Relaxed point defects in LaAl5 (Cmcm)

Each is one defect in a periodic cell, named by the atoms that it adds and removes. Nearby atoms may have rearranged, and its site needn't be the most stable one. Unless it was free, the lattice is the bulk crystal's, which may come from another functional.

One La vacancy (Al50La9), relaxed in r2SCAN:
59
Lattice="-8.6351 0 4.3562 4.3176 0 8.7124 2.1588 13.027 -4.3562" pbc="T T T"
Al 0.001 8.031 -1.08
Al -0.006 10.608 -1.086
Al -2.182 12.141 -1.091
Al 2.167 12.141 -1.092
Al 0.005 0.877 1.104
Al -2.163 2.41 1.093
Al -2.164 4.981 1.078
Al 2.162 4.997 1.081
Al -4.32 6.536 1.102
Al -0.004 6.525 1.107
La -6.464 9.333 1.126
La -2.176 9.327 1.067
La 2.141 9.319 1.111
Al -4.308 12.107 1.093
Al 0.021 12.1 1.115
Al 4.327 12.147 1.09
La 0.008 3.682 3.249
Al 4.354 10.62 3.234
Al -6.469 0.916 3.277
Al -2.169 0.879 3.267
La -4.315 3.675 3.263
Al -6.457 6.514 3.256
Al -2.162 6.481 3.26
Al 2.166 6.529 3.262
Al -4.272 8.042 3.319
Al -0.045 8.032 3.313
Al -4.278 10.622 3.306
Al -0.056 10.609 3.314
Al 2.147 12.131 3.271
Al -2.159 12.205 3.254
Al -4.301 0.871 5.429
Al 0.011 0.862 5.447
Al -6.467 2.431 5.439
Al -2.139 2.408 5.434
Al 2.157 2.412 5.438
Al -2.155 4.963 5.436
Al 2.163 4.989 5.434
Al 4.315 6.53 5.437
La 2.17 9.319 5.437
Al 0.01 12.142 5.45
Al 4.322 12.11 5.435
Al -4.305 6.507 5.452
Al -0.005 6.506 5.455
Al -6.505 0.918 7.602
Al -2.131 0.917 7.609
Al 2.098 0.918 7.628
La -4.314 3.659 7.618
La 0.004 3.693 7.621
La 4.316 3.674 7.619
Al -2.159 6.482 7.619
Al 2.147 6.511 7.623
Al -4.267 8.043 7.593
Al -0.042 8.034 7.599
Al -0.054 10.619 7.59
Al -2.171 12.212 7.632
Al -4.313 0.879 9.797
Al -0.003 0.864 9.802
Al -2.15 2.412 9.801
Al -2.164 4.985 9.8

One Al vacancy (Al49La10), relaxed in r2SCAN:
59
Lattice="-8.6351 0 4.3562 4.3176 0 8.7124 2.1588 13.027 -4.3562" pbc="T T T"
Al -0.001 8.143 -1.055
Al -2.228 12.156 -1.108
Al 2.203 12.168 -1.103
Al -0.008 10.798 -0.841
Al 0.03 0.851 1.088
Al -2.146 4.979 1.09
Al 2.161 4.983 1.08
Al -4.318 6.51 1.079
Al 0.003 6.538 1.094
La -2.217 9.322 1.079
La 2.206 9.319 1.099
La -6.493 9.356 1.122
Al -4.283 12.119 1.078
Al 4.301 12.12 1.109
Al -2.138 2.38 1.154
Al -0.003 10.808 3.015
Al -6.511 0.902 3.22
La -4.323 3.696 3.244
Al 0.001 8.154 3.243
Al -2.17 0.813 3.326
La 0.022 3.703 3.255
Al -6.517 6.513 3.265
Al -2.109 6.517 3.27
Al 2.12 6.522 3.262
Al -4.313 8.006 3.271
Al -4.322 10.586 3.271
Al 4.341 10.583 3.283
Al -2.218 12.175 3.291
Al 2.219 12.156 3.292
Al -4.274 0.811 5.434
Al -6.432 2.387 5.417
Al -2.149 2.392 5.441
Al -2.148 4.96 5.428
Al 2.146 4.998 5.447
Al -0.015 6.547 5.389
La -2.143 9.358 5.424
La 2.159 9.373 5.448
Al -0.016 12.082 5.399
Al -0.031 0.809 5.463
Al 2.123 2.397 5.467
Al -4.304 6.511 5.456
Al 4.31 6.536 5.503
Al 4.345 12.079 5.494
Al -2.162 0.814 7.553
Al -6.489 0.929 7.62
La -4.331 3.692 7.625
La 0.013 3.702 7.641
La 4.318 3.673 7.617
Al -2.153 6.487 7.606
Al 2.196 6.52 7.631
Al -4.311 8.013 7.648
Al -0.004 8.019 7.605
Al -0.035 10.592 7.613
Al -2.169 12.151 7.624
Al 2.169 0.908 7.661
Al -2.166 2.379 9.732
Al 0.009 0.849 9.805
Al -4.338 0.861 9.815
Al -2.171 4.976 9.799
